Relaxed structures from a DFT study of one HCl molecule in organosilicate glass (SiCOH) with two methyl groups to three Si (modelled as Si27C18O45H54)

They can include metastable forms, forms that only their symmetry keeps from distorting, and reference structures, such as a clean host or a free molecule. Many lattices were held, and may come from another functional. Learned potentials proposed many of the starting structures, and made any amorphous part.

A cell of the film (18 C, 54 H, 45 O and 27 Si atoms), relaxed in r2SCAN+rVV10:
144
Lattice="12.0142 -0.9735 0.2358 -0.9962 12.2226 0.3549 0.2379 0.334 12.0871" pbc="T T T"
Si 8.543 5.72 0.424
H 7.695 1.256 0.545
O 10.133 5.449 0.494
Si 2.088 5.615 0.645
O 0.677 6.393 0.602
H 8.246 9.57 0.631
H 3.385 1.92 0.799
H 11.093 8.257 0.857
O 4.085 8.986 0.997
H 11.162 2.389 1.47
Si 11.307 5.899 1.529
H 9.504 2.866 1.837
O 8.113 6.36 1.834
C 11.233 7.715 1.798
H 9.082 11.438 1.862
O 2.405 5.104 2.14
H 0.111 9.074 2.06
H 10.425 10.33 2.182
C 10.432 2.488 2.28
O 5.839 7.58 2.351
H 10.377 7.928 2.444
Si 4.609 8.623 2.473
H 10.234 1.493 2.686
C 9.677 10.974 2.653
H 11.205 -0.453 2.829
Si 7.319 7.251 2.89
H 1.822 9.928 2.911
O 11.124 5.155 2.963
O 8.113 8.634 3.136
H 7.424 3.687 3.246
O 5.067 9.983 3.22
O 3.427 7.928 3.327
H 0.753 11.279 3.328
H 7.708 1.966 3.582
H 3.394 2.647 3.629
Si 11.055 3.643 3.572
Si 2.075 4.735 3.69
C 1.566 10.646 3.695
O 0.547 4.192 3.799
Si 8.616 10.027 3.811
H 2.444 11.282 3.844
C 7.432 2.925 4.033
H 5.554 0.399 4.13
H 0.832 1.942 4.052
H 4.315 4.038 4.226
O 7.221 6.373 4.236
O 7.312 10.914 4.229
C 3.34 3.536 4.265
H 6.411 2.83 4.418
H 0.496 0.262 4.523
O 2.16 6.071 4.621
Si 5.776 10.504 4.595
H 2.114 0.932 4.759
C 1.048 1.17 4.79
Si 3.013 7.416 4.808
C 5.849 -0.289 4.929
O 10.094 3.635 4.875
O -0.391 9.156 5.173
O 9.441 9.647 5.155
H 3.159 3.223 5.297
Si 1.11 9.783 5.263
Si 8.58 3.363 5.407
O 2.141 8.554 5.544
H 6.459 0.27 5.645
O 5.845 9.258 5.647
Si 7.868 6.279 5.718
O 4.328 7.123 5.715
O 9.284 7.05 5.737
H 3.946 11.597 5.799
Si 10.118 8.416 5.956
O 8.071 4.741 6.136
Si 0.481 1.637 6.472
O 8.581 2.168 6.502
Si 5.486 7.94 6.506
O 1.21 10.799 6.519
O 10.905 0.951 6.639
O 6.795 6.998 6.697
H 7.605 11.179 6.681
H 5.238 4.742 6.981
O 1.25 2.94 7.087
H 1.29 6.043 7.156
Si 9.434 1.044 7.32
O 0.763 0.381 7.479
H 6.017 3.233 7.462
O 10.131 8.818 7.508
H 2.92 5.513 7.569
H 4.278 3.454 7.728
C 5.249 3.96 7.745
C 7.625 11.621 7.678
H 3.814 0.588 7.776
C 1.893 5.581 7.943
O 5.01 8.323 8.002
Si 0.845 11.394 7.995
H -0.378 7.221 8.08
H 6.604 11.654 8.074
H 8.209 10.943 8.311
Si 1.235 3.925 8.389
H 1.89 6.246 8.815
C 2.398 12.015 8.759
O 9.58 1.523 8.861
O 0.14 10.228 8.887
H 3.151 11.226 8.855
Si 10.752 8.435 8.966
H 10.041 6.094 9.057
C 10.999 6.623 9.123
O 11.724 3.084 9.18
H 3.201 0.225 9.39
Si 5.617 4.61 9.438
Si 5.657 7.834 9.417
O 2.171 3.231 9.539
O 5.582 6.232 9.519
O 7.177 8.389 9.489
Si 10.51 2.31 9.934
O 7.085 4.087 9.899
H 11.457 6.339 10.077
O 9.703 9.004 10.069
H 1.774 8.9 10.339
O 4.521 4.047 10.507
H 11.682 0.267 10.59
O 9.541 3.404 10.644
O 4.833 8.518 10.621
Si 8.269 8.562 10.685
Si 3.032 3.529 10.887
H 7.316 1.18 11.02
H 2.427 10.403 10.989
C 11.183 1.081 11.13
Si 7.992 3.539 11.127
C 2.203 9.361 11.233
O 8.421 7.079 11.332
H 3.773 1.242 11.444
H 7.756 10.826 11.392
H 10.376 0.643 11.725
O 2.254 4.693 11.724
H 11.908 1.529 11.815
C 7.329 1.956 11.794
Si 3.72 8.512 11.795
C 3.158 2.011 11.924
C 7.767 9.851 11.893
H 1.439 9.36 12.012
H 2.172 1.579 12.126
H 6.304 2.093 12.153
O 3.481 6.967 12.246
O 7.992 4.664 12.312
H 6.77 9.671 12.303

A cell of the film with one added HCl (18 C, 1 Cl, 55 H, 45 O and 27 Si atoms), relaxed in r2SCAN+rVV10:
146
Lattice="12.579 0.0609 0.2249 0.062 11.8359 0.0011 0.2299 -0.0009 12.4264" pbc="T T T"
O 0.981 9.727 0.125
O 8.195 11.191 0.304
H 2.946 4.265 0.389
H 7.334 8.198 0.372
Si 2.513 9.244 0.351
O 11.985 0.129 0.456
C 6.491 8.891 0.457
Si 4.396 11.772 0.516
H 8.976 5.974 0.642
O 3.411 10.527 0.77
Si 2.222 2.015 1.044
O 3.68 1.302 1.079
H 6.048 6.2 1.127
H 5.724 8.426 1.084
Si 12.358 10.531 1.146
C 2.411 3.825 1.236
H 10.617 6.255 1.236
C 10.882 9.459 1.169
Si 7.035 10.481 1.207
H 11.653 3.047 1.277
H 1.435 4.314 1.323
H 5.54 4.511 1.287
O 5.788 11.53 1.297
H 9.865 4.666 1.442
H 2.166 7.045 1.428
C 9.675 5.743 1.454
H 10.012 10.001 1.542
H 4.402 5.815 1.647
C 5.447 5.511 1.727
C 2.596 8.01 1.716
H 11.05 8.583 1.804
H 2.978 4.035 2.147
H 3.622 7.842 2.056
O 1.28 1.437 2.222
O 0.295 10.818 2.442
H 9.054 1.871 2.505
H 2.032 8.388 2.576
O 7.636 10.258 2.699
O 8.514 7.79 3.034
Si 8.981 6.237 3.08
Si 0.483 0.404 3.165
O 7.687 5.299 3.432
Si 6.057 5.444 3.458
C 8.876 1.713 3.576
H 8.465 0.706 3.689
O 11.651 1.149 3.774
H 2.804 5.395 3.834
Si 8.227 9.208 3.791
H 8.122 2.439 3.896
H 10.553 10.029 3.851
H 1.049 5.35 4.117
O 5.407 4.16 4.214
O 10.081 6.044 4.277
O 5.682 6.779 4.332
O 1.371 0.128 4.49
Si 10.445 1.956 4.493
O 10.849 3.542 4.535
C 2.028 5.411 4.603
C 9.759 9.843 4.579
O 7.083 8.939 4.933
H 4.898 1.264 5.058
H 2.095 6.381 5.108
H 9.586 10.765 5.141
O 1.923 2.592 5.195
Si 10.357 4.861 5.348
H 10.121 9.085 5.282
H 6.599 1.602 5.412
Si 6.405 7.598 5.536
C 5.571 1.789 5.741
Si 5.274 3.597 5.748
Si 1.599 1.11 5.753
Si 2.26 4.064 5.832
O 10.342 1.456 6.05
O 9.005 4.5 6.168
O 7.558 6.683 6.22
O 3.806 4.014 6.349
O 11.527 5.324 6.375
H 7.413 11.069 6.436
O 0.265 1.099 6.65
O 2.804 0.58 6.683
H 5.454 1.354 6.736
O 6.391 4.34 6.667
O 5.316 7.972 6.66
Si 7.736 5.21 6.909
H 12.669 7.959 6.923
H 11.686 9.424 6.853
O 1.238 4.278 7.094
O 4.138 10.217 7.23
H 8.44 0.297 7.346
Si 11.363 1.607 7.301
H 8.803 10.392 7.297
C 8.018 11.154 7.344
C 12.086 8.659 7.529
Si 12.231 4.559 7.648
O 11.442 3.136 7.816
O 1.576 10.422 7.812
Si 2.972 11.208 7.754
Si 4.886 8.935 7.874
H 11.24 8.118 7.964
O 10.834 0.622 8.464
Si 0.52 9.45 8.575
C 8.037 5.346 8.71
O 6.171 9.469 8.712
H 4.157 2.876 8.845
Si 6.966 10.894 8.813
H 8.86 6.033 8.917
O 3.903 8.129 8.855
O 5.872 0.305 8.98
H 8.286 4.369 9.138
C 12.058 5.47 9.228
H 7.153 5.734 9.228
H 12.563 6.438 9.229
O 3.343 11.772 9.226
H 2.488 5.488 9.434
H 11.003 5.625 9.474
O 1.348 8.418 9.521
O 12.138 10.44 9.728
Si 4.566 0.701 9.879
C 4.305 2.517 9.871
Si 11.442 11.881 9.88
H 12.5 4.861 10.024
Si 2.797 7.861 10.016
H 7.94 2.048 10.088
O 7.854 10.783 10.193
H 5.154 3.06 10.298
C 2.716 6.054 10.343
H 8.731 9.197 10.317
H 3.403 2.768 10.438
Cl 9.501 8.149 10.442
O 12.436 1.127 10.476
H 3.683 5.705 10.72
O 10.191 11.732 10.882
C 7.937 1.692 11.124
H 1.954 5.82 11.094
Si 8.62 11.797 11.241
O 4.847 0.094 11.358
O 3.271 8.656 11.356
H 6.919 1.772 11.513
H 8.571 2.361 11.714
H 6.299 9.035 11.882
Si 12.701 1.434 12.054
O 1.72 1.631 12.051
H 12 3.809 12.106
H 10.661 2.715 12.469
C 11.729 2.888 12.63
H 10.879 9.114 12.583

A cell of the film with one added HCl (18 C, 1 Cl, 55 H, 45 O and 27 Si atoms), relaxed in r2SCAN+rVV10:
146
Lattice="12.579 0.0609 0.2249 0.062 11.8359 0.0011 0.2299 -0.0009 12.4264" pbc="T T T"
O 1.005 9.767 0.119
Si 2.522 9.233 0.337
O 8.228 11.168 0.302
O 11.961 0.125 0.431
H 2.953 4.239 0.398
H 7.359 8.193 0.373
C 6.51 8.881 0.45
Si 4.402 11.754 0.498
H 9.065 5.936 0.678
O 3.458 10.481 0.774
Si 2.21 1.985 1.026
O 3.667 1.272 1.069
H 6.013 6.153 1.143
H 5.744 8.412 1.076
C 10.901 9.407 1.076
Si 12.345 10.528 1.118
H 11.619 3.017 1.225
C 2.389 3.796 1.224
Si 7.049 10.478 1.193
O 5.815 11.542 1.245
H 1.408 4.28 1.276
H 5.544 4.454 1.338
H 10.695 6.213 1.312
H 2.115 7.014 1.338
H 9.995 9.916 1.408
H 9.916 4.641 1.532
C 9.74 5.72 1.513
H 4.386 5.741 1.699
C 2.563 7.958 1.665
H 11.073 8.537 1.717
C 5.438 5.459 1.763
H 3.582 7.759 2.008
O 1.26 1.407 2.197
H 2.919 4.008 2.156
O 0.214 10.818 2.434
H 8.973 1.915 2.531
H 2.004 8.321 2.535
O 7.64 10.264 2.69
O 8.534 7.803 3.023
Si 0.417 0.413 3.14
Si 9.002 6.252 3.108
O 7.706 5.311 3.441
Si 6.077 5.446 3.485
C 8.819 1.75 3.605
H 8.412 0.741 3.72
O 11.595 1.202 3.705
Si 8.249 9.226 3.778
H 10.558 10.091 3.786
H 8.07 2.472 3.945
H 2.828 5.395 3.86
Cl 4.169 10.278 3.973
H 1.076 5.385 4.155
O 5.456 4.185 4.298
O 10.069 6.083 4.338
O 5.702 6.809 4.311
O 1.26 0.149 4.492
Si 10.41 1.984 4.484
C 9.791 9.871 4.534
O 10.809 3.571 4.555
C 2.058 5.423 4.636
O 7.135 8.953 4.945
H 4.965 1.299 5.092
H 2.151 6.39 5.143
H 9.618 10.775 5.125
O 1.943 2.599 5.186
H 10.192 9.102 5.204
H 4.207 10.272 5.268
Si 10.342 4.884 5.391
H 6.647 1.631 5.53
Si 6.415 7.626 5.519
Si 1.576 1.124 5.736
C 5.606 1.814 5.815
Si 5.299 3.619 5.828
Si 2.273 4.061 5.852
O 10.359 1.454 6.034
O 9 4.53 6.234
O 7.543 6.702 6.226
O 3.811 4.013 6.395
O 11.53 5.332 6.406
H 7.387 11.079 6.432
O 2.789 0.549 6.631
O 5.308 8.005 6.628
O 0.28 1.149 6.686
H 5.447 1.364 6.798
O 6.392 4.37 6.778
H 11.672 9.377 6.832
H 12.681 7.929 6.902
Si 7.734 5.259 6.965
O 1.233 4.254 7.104
O 4.108 10.214 7.192
H 8.43 0.289 7.344
Si 11.357 1.615 7.3
H 8.776 10.381 7.279
C 7.999 11.149 7.338
C 12.087 8.62 7.507
Si 12.23 4.548 7.669
Si 2.94 11.21 7.735
O 11.411 3.141 7.831
O 1.552 10.411 7.801
H 11.251 8.06 7.936
Si 4.874 8.939 7.861
O 10.827 0.606 8.44
Si 0.502 9.427 8.557
O 6.14 9.482 8.706
H 4.161 2.889 8.84
C 8.06 5.511 8.757
O 3.874 8.132 8.82
Si 6.958 10.898 8.82
H 8.841 6.264 8.902
O 5.843 0.304 8.95
H 8.38 4.584 9.243
O 3.319 11.775 9.196
C 12.078 5.45 9.257
H 7.157 5.87 9.262
H 12.594 6.412 9.258
H 2.512 5.477 9.416
H 11.027 5.611 9.515
O 1.33 8.403 9.511
O 12.093 10.398 9.7
Si 4.547 0.698 9.859
C 4.286 2.514 9.863
Si 11.427 11.859 9.856
H 12.523 4.831 10.043
Si 2.787 7.856 9.998
H 7.96 2.082 10.151
O 7.82 10.814 10.194
H 5.131 3.046 10.314
C 2.73 6.048 10.325
O 12.45 1.084 10.44
H 3.377 2.762 10.419
H 3.702 5.714 10.704
O 10.186 11.734 10.864
H 1.972 5.801 11.076
C 7.937 1.686 11.172
Si 8.613 11.782 11.236
O 4.807 0.078 11.333
O 3.264 8.66 11.328
H 6.908 1.747 11.54
H 8.55 2.337 11.804
H 6.326 9.026 11.872
Si 12.697 1.415 12.016
O 1.716 1.604 12.028
H 12.037 3.804 12.073
H 10.664 2.73 12.368
H 10.962 9.057 12.478
C 11.729 2.879 12.57

A cell of the film with one added HCl (18 C, 1 Cl, 55 H, 45 O and 27 Si atoms), relaxed in r2SCAN+rVV10:
146
Lattice="12.579 0.0609 0.2249 0.062 11.8359 0.0011 0.2299 -0.0009 12.4264" pbc="T T T"
H 7.568 8.361 0.143
C 11.273 2.306 0.272
C 6.633 8.895 0.348
Si 2.577 9.109 0.345
O 8.112 11.351 0.285
H 10.331 1.769 0.422
H 2.952 4.297 0.437
Si 4.275 11.741 0.495
H 4.126 7.245 0.609
O 0.998 9.175 0.719
H 9.196 5.836 0.824
O 3.238 10.536 0.755
Si 2.145 2.04 0.959
H 6.035 8.28 1.026
O 3.581 1.287 1.063
C 10.787 9.469 1.072
Si 6.998 10.517 1.139
H 11.596 2.692 1.244
C 2.329 3.842 1.212
H 1.348 4.328 1.193
H 6.103 5.96 1.171
C 3.333 7.682 1.219
H 9.962 10.167 1.235
Si 12.4 10.314 1.216
O 5.664 11.448 1.26
H 2.576 6.91 1.393
H 5.846 4.231 1.478
H 10.778 6.273 1.489
H 4.515 5.376 1.694
C 9.855 5.721 1.691
H 10.109 4.661 1.786
C 5.588 5.242 1.817
H 10.702 8.652 1.794
O 1.129 1.446 2.075
H 2.784 4.038 2.187
H 3.752 7.959 2.191
H 8.928 2.144 2.548
O 7.599 10.29 2.631
O 12.594 10.98 2.703
O 8.51 7.83 3.049
Si 0.324 0.518 3.104
Si 9.033 6.303 3.23
H 8.455 0.799 3.59
C 8.78 1.843 3.592
O 7.764 5.332 3.578
Si 6.13 5.399 3.56
O 11.577 1.365 3.787
Si 8.169 9.268 3.755
H 10.466 10.139 3.826
H 7.973 2.462 3.996
H 2.839 5.455 3.969
H 1.091 5.516 4.297
O 5.665 6.787 4.3
O 1.288 0.237 4.393
O 5.514 4.162 4.411
Cl 2.467 9.126 4.445
H 2.015 10.343 4.416
Si 10.334 2.103 4.527
O 10.06 6.224 4.504
O 10.7 3.69 4.635
C 9.673 9.945 4.554
C 2.083 5.492 4.759
O 6.992 9.004 4.862
H 9.476 10.869 5.105
O 1.869 2.667 5.218
H 5.084 1.313 5.264
H 2.227 6.436 5.295
H 10.048 9.202 5.265
Si 10.311 4.992 5.527
Si 6.325 7.674 5.495
Si 1.52 1.171 5.71
H 6.741 1.693 5.762
Si 2.264 4.093 5.933
C 5.685 1.855 6.001
Si 5.322 3.649 5.953
O 10.241 1.54 6.061
O 7.482 6.808 6.235
O 8.983 4.675 6.406
H 0.188 7.976 6.416
H 7.31 11.04 6.443
O 3.802 3.989 6.463
O 11.546 5.357 6.514
O 2.726 0.581 6.592
O 0.172 1.098 6.579
O 5.211 8.05 6.591
H 11.743 9.472 6.564
O 6.362 4.481 6.897
H 5.499 1.413 6.981
Si 7.682 5.414 7.061
O 1.24 4.265 7.203
C 12.117 8.689 7.233
H 8.378 0.231 7.347
Si 11.29 1.62 7.296
O 4.085 10.291 7.274
H 8.692 10.319 7.28
C 7.929 11.101 7.344
H 11.262 8.096 7.575
Si 2.9 11.278 7.738
Si 12.234 4.542 7.762
O 1.508 10.488 7.82
O 11.431 3.12 7.87
Si 4.799 8.963 7.852
O 10.748 0.602 8.421
Si 0.43 9.422 8.397
O 6.086 9.435 8.724
C 7.954 5.766 8.845
O 3.793 8.122 8.781
Si 6.898 10.856 8.834
H 4.296 2.966 8.904
O 5.797 0.27 8.987
H 8.774 6.478 8.981
O 3.18 0.098 9.173
H 7.055 6.207 9.288
O 1.2 8.323 9.317
H 8.195 4.851 9.397
C 12.027 5.406 9.364
H 12.485 6.397 9.375
H 2.464 5.497 9.587
H 10.962 5.508 9.598
O 11.955 10.305 9.555
Si 11.374 11.788 9.799
Si 4.511 0.733 9.874
H 8.008 2.028 9.894
C 4.359 2.563 9.921
Si 2.657 7.92 9.926
H 12.489 4.811 10.159
O 7.792 10.787 10.193
O 12.453 0.97 10.359
H 3.435 2.842 10.437
H 5.204 3.046 10.422
C 2.663 6.154 10.441
H 3.644 5.884 10.845
C 7.999 1.733 10.95
O 10.179 11.676 10.875
H 1.91 5.955 11.21
O 2.991 8.921 11.162
Si 8.588 11.815 11.173
O 4.721 0.068 11.34
H 6.986 1.88 11.335
H 8.666 2.406 11.498
H 6.325 9.007 11.826
Si 12.762 1.175 11.947
O 1.687 1.722 11.928
H 11.305 3.158 12.04
H 10.909 9.052 12.49
O 12.769 11.525 12.581

A cell of the film with one added HCl (18 C, 1 Cl, 55 H, 45 O and 27 Si atoms), relaxed in r2SCAN+rVV10:
146
Lattice="12.579 0.0609 0.2249 0.062 11.8359 0.0011 0.2299 -0.0009 12.4264" pbc="T T T"
C 6.604 8.905 0.233
O 12.355 11.779 0.245
H 10.315 2.264 0.258
C 11.345 2.633 0.3
O 8.08 11.352 0.266
Si 2.553 9.185 0.393
O 0.933 9.338 0.368
Si 4.286 11.797 0.433
H 2.898 4.372 0.497
H 9.258 5.989 0.744
O 3.162 10.667 0.66
H 5.96 8.269 0.847
O 3.651 1.375 0.982
Si 2.188 2.082 0.974
C 10.747 9.559 1.026
H 6.098 6.052 1.131
Si 12.358 10.414 1.097
Si 6.966 10.492 1.096
O 5.632 11.422 1.236
C 2.35 3.874 1.302
H 9.933 10.236 1.292
H 11.59 2.822 1.351
H 1.365 4.344 1.394
H 5.639 4.355 1.362
H 10.84 6.294 1.488
H 10.084 4.702 1.639
C 9.884 5.777 1.618
H 2.611 7.049 1.598
H 4.466 5.642 1.677
C 3.041 8.045 1.749
H 10.73 8.697 1.697
C 5.518 5.369 1.761
H 4.125 7.943 1.847
O 1.229 1.397 2.087
H 2.89 4.03 2.239
O 0.15 10.832 2.418
H 9.008 2.037 2.507
O 7.535 10.219 2.591
H 2.661 8.418 2.705
Si 0.421 0.443 3.09
O 8.556 7.822 3.071
Si 9.056 6.281 3.178
H 0.189 9.315 3.424
O 7.763 5.318 3.461
Si 6.13 5.408 3.491
H 8.46 0.761 3.594
C 8.843 1.784 3.561
O 11.628 1.246 3.719
Si 8.163 9.259 3.742
H 10.364 10.332 3.73
H 8.07 2.461 3.94
H 2.869 5.397 3.927
Cl 12.63 8.151 4.071
H 1.112 5.319 4.175
O 5.527 4.147 4.321
O 5.699 6.771 4.293
O 1.336 0.14 4.388
O 10.081 6.109 4.44
Si 10.41 2.001 4.488
C 9.636 10.049 4.495
O 10.797 3.585 4.602
C 2.079 5.382 4.683
O 7.02 8.972 4.883
H 9.377 10.94 5.071
H 5.081 1.282 5.154
O 1.969 2.559 5.187
H 2.119 6.344 5.206
H 10.125 9.337 5.168
Si 10.363 4.894 5.466
Si 6.386 7.616 5.5
H 6.751 1.643 5.621
Si 1.591 1.071 5.689
C 5.701 1.815 5.882
Si 5.356 3.612 5.86
Si 2.308 4.01 5.877
O 10.324 1.431 6.021
O 7.566 6.734 6.181
O 9.028 4.561 6.33
O 3.85 3.961 6.404
H 7.356 11.037 6.405
O 11.582 5.293 6.463
O 2.777 0.476 6.598
O 0.251 1.054 6.574
O 5.293 7.938 6.638
O 6.41 4.418 6.809
H 5.529 1.371 6.864
Si 7.744 5.324 6.991
H 12.487 7.869 7.043
H 11.452 9.296 7.034
O 1.277 4.176 7.141
O 4.064 10.131 7.23
H 8.405 0.244 7.314
Si 11.357 1.546 7.266
H 8.742 10.335 7.254
C 7.968 11.108 7.309
Si 12.274 4.47 7.705
C 11.953 8.572 7.687
Si 2.903 11.141 7.713
O 11.454 3.06 7.819
O 1.491 10.372 7.774
Si 4.855 8.877 7.872
H 11.179 8.018 8.229
O 10.837 0.531 8.41
Si 0.475 9.418 8.614
H 4.102 2.844 8.734
O 6.136 9.428 8.699
C 8.024 5.655 8.777
Si 6.927 10.861 8.789
O 5.791 0.249 8.899
H 8.823 6.391 8.912
O 3.897 8.051 8.865
H 7.118 6.062 9.238
O 3.257 11.748 9.172
H 8.302 4.743 9.315
C 12.103 5.331 9.315
H 12.603 6.301 9.34
H 2.48 5.444 9.516
O 1.348 8.408 9.543
H 11.045 5.475 9.559
Si 4.499 0.677 9.796
C 4.255 2.495 9.761
O 12.137 10.431 9.794
H 7.92 2.05 9.9
Si 11.417 11.872 9.868
Si 2.792 7.835 10.038
H 12.545 4.703 10.096
H 5.115 3.032 10.173
O 7.806 10.828 10.157
H 3.363 2.765 10.335
O 12.392 1.172 10.406
C 2.698 6.037 10.411
H 3.664 5.699 10.804
O 10.164 11.755 10.876
C 7.938 1.76 10.957
H 1.931 5.822 11.162
Si 8.569 11.852 11.166
O 4.787 0.098 11.286
H 6.928 1.886 11.359
O 3.271 8.658 11.36
H 8.597 2.456 11.486
H 6.342 9.066 11.694
Si 12.722 1.393 11.987
O 1.693 1.812 11.951
H 11.614 3.585 12.189
H 10.798 9.21 12.428
H 7.766 8.358 12.474

A cell of the film with one added HCl (18 C, 1 Cl, 55 H, 45 O and 27 Si atoms), relaxed in r2SCAN+rVV10:
146
Lattice="12.579 0.0609 0.2249 0.062 11.8359 0.0011 0.2299 -0.0009 12.4264" pbc="T T T"
O 0.963 9.682 0.138
H 7.379 8.203 0.343
Si 2.505 9.215 0.337
O 8.194 11.201 0.282
O 11.961 0.087 0.432
H 2.927 4.258 0.367
C 6.517 8.869 0.452
Si 4.362 11.75 0.5
H 9.038 6.063 0.656
O 3.383 10.504 0.784
Si 2.188 1.991 0.996
O 3.651 1.289 1.062
H 1.314 4.255 1.099
H 5.79 8.379 1.11
Si 12.342 10.502 1.144
H 11.57 2.988 1.197
C 2.314 3.812 1.155
H 5.894 6.017 1.223
C 10.866 9.424 1.162
Si 7.033 10.485 1.172
H 10.683 6.289 1.275
O 5.768 11.515 1.252
H 2.165 6.994 1.365
H 5.478 4.3 1.518
H 9.878 4.724 1.45
C 9.721 5.806 1.473
H 9.981 9.974 1.485
C 2.618 7.945 1.667
H 11.016 8.571 1.829
C 5.364 5.328 1.887
H 4.305 5.587 1.876
H 3.654 7.755 1.959
H 2.739 4.071 2.127
O 1.238 1.44 2.179
O 0.272 10.814 2.437
H 9.031 1.91 2.503
H 2.091 8.303 2.559
O 7.637 10.292 2.668
Si 0.469 0.409 3.145
Si 9.019 6.289 3.102
O 8.536 7.837 3.082
O 7.727 5.337 3.418
C 8.863 1.732 3.573
Si 6.105 5.425 3.56
H 8.457 0.722 3.671
O 11.641 1.151 3.765
Si 8.209 9.272 3.791
H 8.107 2.447 3.913
H 2.963 5.369 3.916
H 10.518 10.117 3.863
H 1.203 5.347 4.165
O 10.126 6.069 4.29
O 5.692 6.832 4.282
O 1.399 0.163 4.447
Si 10.438 1.964 4.482
O 10.848 3.549 4.526
O 5.58 4.199 4.477
C 9.726 9.922 4.592
C 2.173 5.401 4.67
O 7.022 9.031 4.898
O 2.097 2.585 5.235
H 2.245 6.375 5.167
H 9.549 10.838 5.162
Si 10.381 4.869 5.349
H 10.096 9.159 5.287
H 5.162 1.364 5.379
Si 6.406 7.657 5.486
Si 1.659 1.109 5.731
H 6.833 1.769 5.813
Si 2.368 4.055 5.908
O 10.345 1.464 6.038
Si 5.407 3.707 6.03
C 5.783 1.919 6.089
O 7.629 6.771 6.075
O 9.011 4.541 6.161
O 11.556 5.296 6.39
H 7.382 11.065 6.449
O 3.882 4.058 6.522
O 0.297 1.152 6.584
O 2.815 0.497 6.673
O 5.335 7.913 6.655
Si 7.85 5.397 6.931
H 12.629 7.847 6.925
H 11.607 9.286 6.853
O 6.461 4.552 6.958
H 5.636 1.487 7.08
O 1.266 4.235 7.106
O 4.052 10.086 7.218
Si 11.388 1.593 7.272
H 8.746 10.328 7.305
H 8.424 0.237 7.403
C 7.978 11.106 7.365
C 12.041 8.543 7.531
Si 12.26 4.521 7.659
O 1.476 10.381 7.739
Si 2.91 11.107 7.728
O 11.453 3.109 7.831
Si 4.857 8.847 7.877
H 11.22 7.985 7.989
O 10.882 0.557 8.397
H 9.361 6.457 8.468
Si 0.475 9.384 8.543
C 8.433 5.889 8.598
H 3.885 2.698 8.739
O 6.126 9.405 8.715
O 3.896 8.001 8.849
Si 6.916 10.834 8.828
O 5.774 0.215 8.95
H 7.716 6.559 9.082
O 3.257 11.619 9.224
H 8.638 5.042 9.257
C 12.12 5.411 9.255
H 12.62 6.381 9.259
H 2.437 5.438 9.51
O 1.348 8.394 9.489
H 11.077 5.548 9.55
O 12.069 10.344 9.703
Si 4.467 0.605 9.843
C 4.153 2.408 9.762
Si 11.421 11.814 9.835
H 5.031 2.992 10.048
H 12.602 4.787 10.015
Si 2.78 7.818 10.016
H 7.985 2.076 10.074
O 7.778 10.774 10.203
O 12.443 1.031 10.432
H 3.313 2.681 10.408
C 2.642 6.029 10.408
H 3.592 5.678 10.821
O 10.156 11.718 10.816
Cl 6.383 5.185 10.936
C 7.911 1.679 11.093
H 1.85 5.835 11.138
Si 8.584 11.777 11.199
O 4.769 0.058 11.338
O 3.259 8.659 11.326
H 6.863 1.742 11.402
H 8.485 2.337 11.753
H 6.288 8.991 11.891
Si 12.68 1.375 12.005
O 1.699 1.572 12.009
H 12.004 3.759 12.038
H 5.725 4.826 11.976
H 10.636 2.678 12.327
C 11.697 2.837 12.543
H 10.902 9.046 12.578
